Relaxed structures from a DFT study of N on O's site in HfZrO4 (P21)

They can include metastable forms and reference structures, such as a clean host or a free molecule. Learned potentials proposed many of the starting structures, and made any amorphous part.

A periodic cell (Hf16NO63Zr16, charge +2, atomic moments summing to 0.8 μB), relaxed in r2SCAN:
96
Lattice="-0.0046 0 10.5321 10.0993 0 5.2652 -0.0023 10.1551 5.266" pbc="T T T"
O 2.213 0.474 1.826
Zr 1.516 2.206 2.626
O 0.234 3.895 2.556
O 3.054 3.276 3.316
O 0.092 1.242 3.852
O 5.221 1.265 3.888
N 0.329 3.738 3.912
O 0.18 6.341 3.903
O 2.683 0.937 4.368
O 7.876 0.641 4.498
O 2.842 5.82 4.529
Hf 3.912 2.588 5.105
Hf 1.208 5.151 5.514
O 2.13 8.291 5.895
O 2.234 3.348 5.965
O 7.397 3.386 6.018
O 9.996 1.42 6.426
O 4.821 6.359 6.443
O 4.843 1.278 6.453
O 4.917 3.814 6.661
O 2.181 0.764 7.088
O 7.242 0.795 7.115
O 2.166 5.837 7.185
O 7.139 5.846 7.161
Zr 1.19 2.512 7.708
Zr 6.248 2.568 7.742
Zr 1.167 7.678 7.721
Zr 6.205 7.65 7.701
Zr 3.86 0.016 8.038
Zr 8.883 0.011 8.031
Zr 3.891 5.104 8.034
Zr 3.938 10.112 8.06
Zr 8.741 5.229 8.153
O 2.805 3.329 8.639
O 7.952 8.241 8.578
O 2.9 8.334 8.614
O 7.92 3.336 8.658
O 0.134 1.234 9.026
O 5.201 1.296 9.103
O 0.211 6.34 9.121
O 5.228 6.36 9.113
O 5.211 3.824 9.313
O 0.187 8.886 9.3
O 5.245 8.891 9.317
O 0.073 3.799 9.535
O 2.797 0.793 9.758
O 7.819 0.791 9.787
O 2.87 5.839 9.807
O 7.863 5.873 9.889
Hf 3.836 2.561 10.341
Hf 8.829 2.497 10.385
Hf 3.878 7.624 10.365
Hf 8.935 7.658 10.387
Hf 1.139 0.009 10.609
Hf 6.179 0.006 10.671
Hf 1.277 5.076 10.667
Hf 6.182 5.083 10.709
Hf 1.152 10.143 10.671
Hf 6.19 10.144 10.71
O 7.206 3.275 11.227
O 2.216 8.406 11.212
O 7.254 8.388 11.246
O 2.151 3.253 11.287
O 9.869 1.22 11.683
O 4.807 1.281 11.718
O 4.866 6.369 11.722
O 9.875 6.381 11.771
O 4.846 3.831 11.905
O 9.937 3.801 11.916
O 4.872 8.897 11.921
O 9.894 8.961 11.895
O 7.163 0.699 12.428
O 2.213 5.844 12.398
O 7.195 5.764 12.468
Zr 6.182 2.545 12.98
Zr 1.189 7.582 12.997
Zr 6.246 7.62 13.001
Zr 3.891 5.122 13.315
Zr 8.905 5.072 13.357
O 7.921 3.201 13.817
O 2.86 8.354 13.85
O 7.938 8.354 13.879
O 5.227 6.37 14.393
O 5.31 3.819 14.604
O 0.17 8.882 14.557
O 5.216 8.903 14.571
O 7.872 5.859 15.064
Hf 8.807 2.385 15.528
Hf 3.837 7.622 15.603
Hf 8.934 7.585 15.614
Hf 6.217 5.113 15.939
O 7.259 8.39 16.482
O 9.875 6.187 16.983
O 9.925 8.809 17.162
O 4.838 8.89 17.158
Zr 8.876 10.088 18.504

A periodic cell (Hf16NO63Zr16, charge +5), relaxed in r2SCAN:
96
Lattice="-0.0046 0 10.5321 10.0993 0 5.2652 -0.0023 10.1551 5.266" pbc="T T T"
O 2.145 0.613 1.861
Zr 1.149 2.374 2.055
O 2.54 3.284 3.534
O 5.24 1.274 3.85
O 0.12 6.149 3.912
O 0.562 2.442 4.172
O 2.863 0.745 4.542
N 1.499 3.414 4.49
O 2.808 5.838 4.563
Hf 4.053 2.413 5.153
Hf 1.128 5.305 5.588
O 2.151 3.188 5.749
O 7.248 3.342 6.005
O 2.183 8.261 5.966
O 9.892 1.199 6.355
O 4.921 1.243 6.491
O 4.821 6.341 6.478
O 4.837 3.775 6.658
O 7.237 0.862 7.082
O 2.238 0.753 7.18
O 2.124 5.806 7.242
O 7.135 5.804 7.177
Zr 6.187 7.63 7.745
Zr 1.105 2.502 7.769
Zr 6.293 2.593 7.764
Zr 1.173 7.695 7.799
Zr 8.77 5.092 7.995
Zr 3.855 5.079 8.083
Zr 3.874 10.133 8.059
O 2.862 3.218 8.516
O 8.074 3.276 8.749
O 2.873 8.366 8.653
O 7.862 8.388 8.667
O 0.161 1.212 9.064
O 5.281 1.272 9.127
O 5.186 6.364 9.148
O 0.178 6.433 9.19
O 0.15 3.812 9.31
O 5.236 3.82 9.316
O 5.246 8.891 9.318
O 0.142 9.133 9.281
O 7.968 0.67 9.654
O 2.875 0.714 9.823
O 2.828 5.807 9.838
O 7.787 5.906 9.795
Hf 3.912 2.507 10.302
Hf 8.87 7.594 10.345
Hf 3.871 7.604 10.353
Hf 8.64 2.329 10.602
Hf 1.123 5.111 10.677
Hf 6.156 5.124 10.7
Hf 6.243 10.147 10.674
Hf 1.304 10.041 10.798
O 2.208 3.26 11.169
O 7.119 3.384 11.252
O 2.198 8.291 11.286
O 7.423 8.574 11.433
O 9.996 1.195 11.683
O 4.885 1.266 11.736
O 9.926 3.825 11.819
O 4.793 6.359 11.774
O 9.81 6.415 11.823
O 4.891 8.874 11.899
O 9.983 8.861 11.88
O 4.724 3.8 11.961
O 7.429 1.009 12.177
O 7.156 5.816 12.433
O 2.101 5.72 12.456
Zr 6.165 2.612 12.976
Zr 1.175 7.525 13.049
Zr 6.149 7.579 13.018
Zr 8.653 9.841 13.091
Zr 3.827 5.156 13.33
Zr 3.891 10.139 13.341
Zr 8.858 5.146 13.367
O 7.875 3.319 13.87
O 7.897 8.181 13.931
O 2.882 8.322 13.881
O 5.2 6.338 14.414
O 5.118 3.798 14.571
O 0.166 8.773 14.567
O 5.266 8.877 14.586
O 7.84 0.786 14.969
O 7.879 5.823 15.131
Hf 8.832 2.535 15.569
Hf 3.872 7.612 15.638
Hf 8.937 7.661 15.683
Hf 6.173 5.085 15.946
Hf 1.196 10.022 15.865
Hf 6.222 10.142 15.94
O 7.297 8.459 16.584
O 9.848 6.334 17.027
O 9.885 3.79 17.202
O 9.96 8.831 17.225
O 4.874 8.898 17.181
Zr 8.891 10.118 18.537

A periodic cell (Hf16NO63Zr16, charge +4, atomic moments summing to 0.8 μB), relaxed in r2SCAN:
96
Lattice="-0.0046 0 10.5321 10.0993 0 5.2652 -0.0023 10.1551 5.266" pbc="T T T"
O 2.134 0.61 1.868
Zr 1.107 2.338 2.241
O 2.686 3.324 3.483
O 5.279 1.272 3.855
O 0.087 1.413 3.857
O 0.146 6.178 3.893
N 1.691 3.501 4.396
O 2.857 0.827 4.513
O 2.84 5.839 4.559
Hf 4.136 2.409 5.15
Hf 1.222 0.006 5.442
O 2.203 3.254 5.63
Hf 1.132 5.345 5.571
O 7.267 3.34 6.017
O 2.135 8.254 5.959
O 9.914 1.233 6.35
O 4.976 1.237 6.492
O 4.816 6.341 6.479
O 4.854 3.769 6.668
O 7.289 0.781 7.139
O 2.249 0.851 7.113
O 2.136 5.808 7.223
O 7.143 5.817 7.171
Zr 6.177 7.637 7.743
Zr 1.104 2.516 7.793
Zr 6.301 2.554 7.78
Zr 1.139 7.685 7.807
Zr 8.777 5.115 8
Zr 3.869 5.096 8.093
Zr 3.863 10.144 8.077
O 2.849 3.262 8.531
O 2.863 8.367 8.646
O 7.871 8.372 8.622
O 8.087 3.269 8.734
O 0.168 1.221 9.072
O 5.221 1.277 9.119
O 0.167 6.362 9.162
O 5.198 6.371 9.152
O 5.242 3.822 9.321
O 5.218 8.905 9.329
O 0.19 8.95 9.342
O 0.148 3.794 9.353
O 7.797 0.654 9.746
O 2.834 0.736 9.809
O 2.829 5.819 9.844
O 7.828 5.871 9.796
Hf 3.864 2.532 10.319
Hf 3.851 7.632 10.377
Hf 8.862 7.609 10.35
Hf 8.648 2.258 10.54
Hf 1.151 5.074 10.714
Hf 6.177 5.133 10.703
Hf 6.283 10.097 10.704
O 2.193 3.243 11.224
O 7.159 3.371 11.241
O 2.207 8.412 11.279
O 7.26 8.373 11.267
O 9.963 1.243 11.739
O 4.833 1.284 11.752
O 9.998 3.848 11.807
O 4.825 6.386 11.764
O 9.811 6.431 11.808
O 4.88 8.891 11.94
O 9.913 8.908 11.927
O 4.758 3.829 11.951
O 7.363 0.947 12.248
O 2.147 5.798 12.444
O 7.165 5.79 12.46
Zr 6.188 2.613 12.96
Zr 1.158 7.588 12.995
Zr 6.238 7.64 13.032
Zr 3.884 5.211 13.298
Zr 3.856 10.146 13.322
Zr 8.91 10.138 13.296
Zr 8.874 5.114 13.35
O 7.912 3.277 13.863
O 7.956 8.32 13.877
O 2.844 8.351 13.892
O 5.223 6.37 14.414
O 5.182 3.816 14.569
O 0.154 8.799 14.567
O 5.218 8.885 14.596
O 7.877 0.755 15.027
O 7.861 5.842 15.099
Hf 8.848 2.527 15.591
Hf 3.843 7.612 15.634
Hf 8.903 7.643 15.645
Hf 1.176 10.046 15.884
Hf 6.175 5.105 15.951
Hf 6.129 10.124 15.965
O 7.235 8.413 16.544
O 9.862 6.338 17.011
O 4.825 8.891 17.198
O 9.921 8.876 17.194
O 9.928 3.794 17.299
Zr 8.88 10.127 18.554

A periodic cell (Hf16NO63Zr16, charge +5), relaxed in r2SCAN:
96
Lattice="-0.0046 0 10.5321 10.0993 0 5.2652 -0.0023 10.1551 5.266" pbc="T T T"
Zr 0.826 2.71 2.297
N 2.485 1.359 3.439
O 2.822 2.603 3.42
O 0.231 1.254 3.844
O 0.192 6.342 3.887
O 5.193 1.259 3.958
O 0.255 3.835 3.974
O 7.916 0.682 4.549
O 2.813 0.817 4.575
Hf 4.059 2.633 5.357
Hf 1.193 5.104 5.428
Hf 6.255 0.004 5.482
O 7.133 3.164 5.885
O 2.263 3.305 5.925
O 2.33 8.595 6.066
O 10.06 1.244 6.44
O 4.878 6.303 6.423
O 4.869 1.253 6.556
O 4.925 3.821 6.747
O 2.178 0.721 7.102
O 7.23 5.726 7.119
O 2.222 5.893 7.109
O 7.256 0.714 7.188
Zr 1.169 2.526 7.719
Zr 6.327 7.502 7.699
Zr 1.197 7.629 7.725
Zr 6.292 2.536 7.806
Zr 4.185 9.937 7.994
Zr 3.869 5.108 8.073
Zr 8.912 5.151 8.075
O 8.024 3.244 8.581
O 2.84 3.298 8.637
O 7.976 8.243 8.582
O 2.892 8.47 8.648
O 0.127 1.232 9.049
O 0.195 6.319 9.085
O 5.223 6.345 9.123
O 5.215 1.265 9.167
O 0.172 3.775 9.275
O 5.238 3.801 9.345
O 0.192 8.855 9.325
O 5.329 8.867 9.297
O 2.774 0.786 9.841
O 7.927 0.757 9.814
O 7.878 5.801 9.801
O 2.821 5.872 9.804
Hf 3.848 2.541 10.342
Hf 8.914 2.557 10.369
Hf 3.872 7.622 10.358
Hf 8.906 7.588 10.371
Hf 1.148 5.082 10.614
Hf 6.217 5.061 10.689
Hf 1.001 10.038 10.82
O 7.215 3.243 11.223
O 7.261 8.372 11.231
O 2.135 3.207 11.337
O 2.205 8.354 11.251
O 9.824 1.24 11.732
O 4.841 6.359 11.727
O 9.917 6.352 11.732
O 4.73 1.212 11.757
O 9.941 3.794 11.87
O 4.855 8.894 11.911
O 9.96 8.886 11.897
O 4.794 3.788 11.951
O 2.137 5.686 12.437
O 7.195 5.79 12.422
O 7.079 0.673 12.475
Zr 6.169 2.525 12.986
Zr 1.204 7.547 12.991
Zr 6.25 7.643 12.979
Zr 8.912 5.078 13.277
Zr 3.94 5.218 13.256
Zr 8.911 10.098 13.321
Zr 3.855 10.135 13.36
O 7.866 3.249 13.849
O 2.859 8.318 13.908
O 7.949 8.325 13.86
O 5.263 6.375 14.374
O 0.163 8.839 14.542
O 5.065 3.841 14.571
O 5.217 8.886 14.595
O 2.851 5.799 15.019
O 7.91 5.787 15.057
Hf 8.838 2.52 15.516
Hf 3.873 7.587 15.632
Hf 8.915 7.552 15.598
Hf 1.085 10.065 15.765
Hf 6.241 5.056 15.917
Hf 6.253 10.139 15.915
O 7.313 8.37 16.48
O 9.702 3.861 17.048
O 9.936 6.339 16.975
O 4.992 8.784 17.16
O 9.911 8.847 17.207
Zr 8.821 10.121 18.554

A periodic cell (Hf16NO63Zr16, charge +5), relaxed in r2SCAN:
96
Lattice="-0.0046 0 10.5321 10.0993 0 5.2652 -0.0023 10.1551 5.266" pbc="T T T"
Zr 1.061 2.608 2.826
O 2.817 3.391 3.413
O 0.128 6.268 3.813
O 5.265 1.25 3.876
O 0.113 1.24 3.963
O 0.13 3.799 4.177
O 2.683 0.875 4.271
O 8.01 0.692 4.611
Hf 3.887 2.56 5.088
Hf 1.165 5.108 5.457
O 7.363 3.317 5.972
O 2.253 3.353 6.039
O 2.192 8.55 6.09
O 4.885 1.24 6.384
O 4.814 6.332 6.436
O 10.086 1.216 6.582
O 4.889 3.778 6.625
O 2.242 0.789 7.143
O 7.219 0.685 7.155
O 7.18 5.767 7.164
O 2.168 5.859 7.167
Zr 6.312 2.537 7.631
Zr 1.193 2.551 7.728
Zr 6.215 7.563 7.716
Zr 1.15 7.62 7.757
Zr 8.876 5.028 8.011
Zr 3.856 5.089 7.997
Zr 3.995 10.069 8.155
O 8.039 3.133 8.559
O 7.837 8.334 8.61
O 2.841 8.375 8.657
O 2.911 3.249 8.772
O 0.255 1.181 9.133
O 5.145 1.261 9.092
O 0.152 6.342 9.131
O 5.173 6.348 9.123
O 5.435 3.868 9.197
O 0.185 8.886 9.33
O 5.199 8.887 9.331
O 0.24 3.773 9.383
O 7.838 0.732 9.846
O 7.858 5.746 9.768
O 2.816 5.791 9.809
Hf 4.235 2.677 10.209
O 2.725 0.885 10.267
Hf 8.798 7.479 10.334
Hf 8.842 2.512 10.448
Hf 3.832 7.56 10.361
Hf 1.063 5.21 10.636
Hf 6.2 5.143 10.717
Hf 1.157 10.133 10.734
Hf 6.288 10.119 10.671
O 7.163 3.28 11.234
O 7.184 8.277 11.214
O 2.241 8.403 11.296
N 2.507 1.306 11.473
O 2.419 2.586 11.515
O 4.828 1.271 11.745
O 9.893 6.329 11.725
O 9.909 1.256 11.769
O 4.833 6.367 11.761
O 4.791 3.848 11.853
O 9.8 8.834 11.916
O 4.885 8.862 11.915
O 0.054 3.793 11.964
O 9.91 3.787 11.977
O 2.154 5.774 12.367
O 7.206 5.772 12.437
O 7.174 0.732 12.463
Zr 6.228 2.568 13.018
Zr 1.168 7.563 13.013
Zr 6.24 7.596 13.028
Zr 3.928 10.081 13.161
Zr 8.888 5.05 13.331
Zr 3.845 5.14 13.345
Zr 8.869 10.154 13.385
O 7.971 3.189 13.9
O 7.914 8.348 13.887
O 2.723 8.555 13.996
O 5.188 6.372 14.417
O 0.031 8.739 14.548
O 5.228 3.812 14.556
O 5.183 8.9 14.581
O 2.74 5.988 15.026
O 7.866 5.84 15.063
Hf 8.992 2.486 15.638
Hf 8.88 7.63 15.624
Hf 3.835 7.659 15.642
Hf 6.208 5.09 15.941
Hf 0.838 9.88 15.884
Hf 6.21 10.103 15.981
O 7.227 8.37 16.505
O 9.841 6.35 16.978
O 4.844 8.863 17.2
O 9.931 8.87 17.203
Zr 8.86 10.131 18.546

A periodic cell (Hf16NO63Zr16, charge +4, atomic moments summing to 0.8 μB), relaxed in r2SCAN:
96
Lattice="-0.0046 0 10.5321 10.0993 0 5.2652 -0.0023 10.1551 5.266" pbc="T T T"
O 0.051 1.303 1.233
Zr 1.106 2.721 2.554
Zr 4.207 0.121 2.92
O 2.886 3.26 3.366
O 0.235 1.28 3.836
O 0.179 6.373 3.857
O 5.416 1.34 3.992
O 0.184 3.845 4.074
O 2.863 0.782 4.373
O 8.02 0.657 4.641
O 2.828 5.889 4.553
Hf 3.896 2.569 5.147
Hf 1.198 0.02 5.421
Hf 1.178 5.104 5.434
Hf 6.296 0.016 5.521
O 2.221 3.341 5.982
O 7.244 3.27 5.991
O 2.268 8.52 6.004
O 4.861 1.264 6.503
O 4.849 6.343 6.467
O 4.858 3.808 6.697
O 2.206 0.767 7.139
N 2.445 9.353 7.062
O 7.272 0.743 7.204
O 7.2 5.812 7.183
O 2.125 5.886 7.16
Zr 1.178 2.58 7.713
Zr 6.239 7.597 7.719
Zr 6.226 2.566 7.772
Zr 0.88 7.45 7.777
Zr 3.873 0.017 8.078
Zr 8.956 0.006 8.082
Zr 3.839 5.111 8.058
Zr 8.89 5.124 8.07
O 2.678 8.622 8.18
O 7.937 3.273 8.634
O 7.906 8.347 8.596
O 2.834 3.342 8.671
O 0.147 1.277 9.055
O 0.076 6.273 9.145
O 5.189 6.378 9.143
O 5.201 1.284 9.184
O 5.224 3.84 9.328
O 0.216 8.864 9.329
O 0.172 3.778 9.367
O 5.167 8.903 9.364
O 7.917 0.738 9.835
O 7.874 5.849 9.819
O 2.755 6 9.762
O 2.785 0.786 9.921
Hf 8.882 7.633 10.316
Hf 8.916 2.542 10.37
Hf 3.852 2.587 10.372
Hf 1.01 0.063 10.465
Hf 3.951 7.565 10.504
Hf 6.228 0.033 10.703
Hf 1.167 5.065 10.694
Hf 6.227 5.075 10.689
O 7.221 8.325 11.236
O 2.263 8.421 11.173
O 2.19 3.28 11.31
O 7.258 3.292 11.255
O 9.91 1.273 11.702
O 9.828 6.341 11.726
O 4.786 1.319 11.822
O 4.864 6.347 11.764
O 4.849 3.839 11.919
O 9.916 3.815 11.937
O 9.91 8.897 11.851
O 4.9 8.887 11.997
O 2.179 5.808 12.418
O 7.139 0.738 12.478
O 7.166 5.738 12.473
Zr 6.227 2.63 12.992
Zr 1.193 7.617 12.967
Zr 6.293 7.616 13.028
Zr 8.866 0.011 13.253
Zr 3.846 5.075 13.345
Zr 8.824 4.994 13.351
O 8.017 8.312 13.847
O 7.927 3.203 13.934
O 2.866 8.373 13.939
O 5.226 6.358 14.4
O 0.171 8.878 14.518
O 5.21 3.834 14.605
O 5.304 8.896 14.591
O 7.846 5.833 15.104
Hf 4.02 7.579 15.554
Hf 8.912 2.528 15.667
Hf 8.897 7.618 15.663
Hf 6.223 5.049 15.985
O 7.259 8.402 16.503
O 9.923 6.36 16.984
O 9.875 3.845 17.221
O 4.893 8.895 17.208
O 9.948 8.898 17.175

A periodic cell (Hf16NO63Zr16, charge +2, atomic moments summing to 0.7 μB), relaxed in r2SCAN:
96
Lattice="-0.0046 0 10.5321 10.0993 0 5.2652 -0.0023 10.1551 5.266" pbc="T T T"
Zr 1.137 2.642 2.497
Zr 4.024 0.008 2.868
O 2.885 3.262 3.346
O 0.218 1.267 3.838
O 0.168 6.312 3.833
O 5.321 1.277 3.889
O 0.205 3.808 4.047
O 2.836 0.771 4.455
O 2.823 5.861 4.527
O 7.986 0.7 4.59
Hf 3.891 2.557 5.087
Hf 1.188 0.002 5.431
Hf 1.172 5.095 5.43
O 2.119 8.308 5.941
O 2.231 3.304 5.98
O 7.254 3.261 5.97
O 4.872 1.251 6.412
O 4.833 6.341 6.439
O 9.905 1.285 6.508
O 4.875 3.787 6.672
O 2.202 0.745 7.224
O 7.168 0.676 7.215
O 2.156 5.78 7.186
O 7.197 5.791 7.158
Zr 6.227 2.525 7.739
Zr 1.195 2.566 7.725
Zr 1.194 7.615 7.731
Zr 6.222 7.605 7.694
Zr 3.861 5.065 8.041
Zr 8.895 5.084 8.028
Zr 8.898 0.019 8.1
O 7.956 3.224 8.585
O 7.896 8.311 8.582
O 2.887 8.38 8.597
O 2.887 3.213 8.685
O 0.23 1.227 9.122
O 5.007 1.262 9.139
O 5.219 6.346 9.101
O 0.176 6.351 9.117
O 0.209 3.806 9.33
O 5.29 3.822 9.323
O 0.195 8.902 9.337
O 5.263 8.886 9.319
O 7.854 0.784 9.816
O 2.845 5.834 9.805
O 7.889 5.786 9.797
Hf 8.862 7.536 10.333
Hf 3.871 7.597 10.333
Hf 8.923 2.554 10.363
Hf 3.947 2.675 10.447
O 2.706 0.864 10.701
Hf 1.176 5.095 10.689
Hf 6.225 5.104 10.697
Hf 6.29 10.147 10.688
O 7.264 3.299 11.234
O 7.237 8.319 11.216
O 2.232 3.371 11.304
O 2.257 8.416 11.259
O 9.923 1.269 11.71
O 9.9 6.345 11.718
O 4.853 6.359 11.72
O 4.933 1.328 11.757
O 4.891 3.847 11.93
O 9.924 3.811 11.915
O 4.904 8.864 11.898
O 9.848 8.877 11.942
N 2.372 0.672 12.013
O 7.22 5.785 12.442
O 2.17 5.851 12.431
O 7.214 0.704 12.452
Zr 6.27 2.57 12.996
Zr 1.172 7.616 12.993
Zr 6.26 7.598 13.011
Zr 3.933 10.087 13.173
Zr 3.85 5.104 13.322
Zr 8.934 5.082 13.319
O 7.977 3.226 13.881
O 7.943 8.337 13.879
O 2.81 8.481 13.939
O 5.204 6.356 14.382
O 0.091 8.798 14.547
O 5.239 3.815 14.584
O 5.234 8.893 14.563
O 7.882 5.82 15.074
Hf 8.931 2.55 15.625
Hf 3.843 7.629 15.619
Hf 8.919 7.612 15.617
Hf 0.874 10.026 15.926
Hf 6.214 5.074 15.951
Hf 6.203 10.152 15.956
O 7.242 8.379 16.479
O 9.9 6.354 16.98
O 9.915 3.826 17.186
O 4.838 8.9 17.169
O 9.935 8.884 17.183
Zr 8.896 10.143 18.543

A periodic cell (Hf16NO63Zr16, charge +1), relaxed in r2SCAN:
96
Lattice="-0.0046 0 10.5321 10.0993 0 5.2652 -0.0023 10.1551 5.266" pbc="T T T"
N 2.245 0.932 1.845
Zr 1.084 2.574 2.644
Zr 3.948 0.018 2.808
O 2.84 3.317 3.364
O 0.156 1.276 3.928
O 5.261 1.283 3.863
O 0.169 6.359 3.853
O 0.137 3.845 4.156
O 2.839 0.772 4.545
O 7.927 0.76 4.578
O 2.829 5.846 4.564
Hf 3.87 2.554 5.088
Hf 1.174 0.015 5.447
Hf 6.25 0.002 5.43
Hf 1.167 5.115 5.459
O 2.225 3.322 6.025
O 7.286 3.323 5.97
O 2.202 8.387 5.961
O 4.86 1.279 6.442
O 9.806 1.319 6.539
O 4.838 6.351 6.458
O 4.853 3.809 6.656
O 2.168 0.74 7.179
O 7.173 0.697 7.196
O 2.144 5.81 7.207
O 7.188 5.775 7.191
Zr 1.175 2.574 7.734
Zr 6.254 2.563 7.695
Zr 6.236 7.609 7.748
Zr 1.193 7.682 7.7
Zr 8.905 0.028 8.049
Zr 3.846 5.075 8.067
Zr 8.894 5.094 8.074
O 7.987 3.222 8.586
O 7.948 8.349 8.602
O 2.879 8.392 8.61
O 2.822 3.257 8.804
O 5.268 1.269 9.11
O 5.183 6.344 9.117
O 0.15 6.415 9.123
O 0.21 1.315 9.159
O 5.282 3.803 9.276
O 0.193 8.927 9.31
O 5.266 8.878 9.335
O 0.203 3.863 9.364
O 2.963 0.544 9.762
O 7.902 0.736 9.846
O 2.808 5.839 9.827
O 7.864 5.846 9.813
Hf 4.006 2.402 10.282
Hf 8.938 7.653 10.348
Hf 8.886 2.541 10.415
Hf 3.862 7.627 10.353
Hf 1.037 5.275 10.63
Hf 1.181 0.1 10.686
Hf 6.186 5.093 10.68
O 7.201 3.299 11.219
O 2.184 8.358 11.224
O 7.268 8.363 11.234
O 2.208 2.103 11.433
O 4.912 1.235 11.737
O 4.833 6.348 11.719
O 9.887 6.383 11.729
O 9.913 1.304 11.761
O 4.753 3.782 11.873
O 4.878 8.869 11.898
O 9.938 8.944 11.908
O 9.904 3.834 11.972
O 2.117 5.722 12.394
O 7.172 5.761 12.444
O 7.237 0.74 12.454
Zr 6.222 2.571 12.99
Zr 1.17 7.639 13.012
Zr 6.222 7.619 12.991
Zr 8.927 0.032 13.339
Zr 3.835 5.115 13.332
Zr 8.879 5.108 13.326
Zr 3.872 10.122 13.272
O 2.927 8.243 13.813
O 7.94 3.256 13.872
O 7.933 8.332 13.857
O 5.226 6.352 14.394
O 5.232 3.818 14.574
O 0.221 8.915 14.583
O 5.265 8.882 14.579
O 7.888 5.848 15.098
Hf 8.942 2.562 15.642
Hf 3.868 7.644 15.622
Hf 8.9 7.687 15.605
Hf 6.202 5.103 15.952
Hf 6.249 10.12 15.97
O 7.241 8.357 16.511
O 9.839 6.425 16.999
O 10.08 3.883 17.18
O 4.879 8.876 17.21
O 9.918 8.928 17.192
